Relaxed structures: Pm-3m RuAl(110) on Fm-3m PbSe(100)

3 cells of RuAl(110) on 2 of PbSe(100), with [1-10] along [011]; the film is strained by +3.1% and −2.8% in the plane and +0.5% along its normal. The learned potential PET-MAD placed the film on the substrate, for up to three pairs of terminations. DFT then relaxed up to 6 Å on each side of the interface, with the rest of the substrate held and the rest of the film rigid, and the same atoms of each slab alone.

The strained slab of Pm-3m RuAl(110) alone (18 Al and 18 Ru atoms), relaxed in r2SCAN+rVV10:
36
Lattice="4.3452 0 0 0 8.6904 0 0 0 24" pbc="T T F"
Al 0.639 1.589 6.719
Al 0.639 4.485 6.719
Al 0.639 7.382 6.719
Ru 2.811 0.14 6.768
Ru 2.811 3.037 6.768
Ru 2.811 5.934 6.768
Ru 0.639 0.14 8.834
Ru 0.639 3.037 8.834
Ru 0.639 5.934 8.834
Al 2.812 1.588 8.858
Al 2.812 4.485 8.858
Al 2.812 7.382 8.858
Ru 2.811 0.14 10.948
Al 0.639 1.588 10.935
Ru 2.811 3.037 10.948
Al 0.639 4.485 10.935
Ru 2.811 5.934 10.948
Al 0.638 7.382 10.935
Al 2.81 1.588 13.046
Al 2.81 4.485 13.046
Al 2.81 7.382 13.046
Ru 0.638 0.14 13.06
Ru 0.638 3.037 13.06
Ru 0.638 5.934 13.06
Ru 2.811 0.14 15.14
Ru 2.811 3.037 15.14
Ru 2.811 5.933 15.14
Al 0.638 1.588 15.163
Al 0.638 4.485 15.163
Al 0.638 7.382 15.163
Ru 0.636 0.141 17.238
Al 2.809 1.59 17.237
Ru 0.636 3.037 17.238
Al 2.809 4.486 17.237
Ru 0.636 5.934 17.238
Al 2.809 7.383 17.237
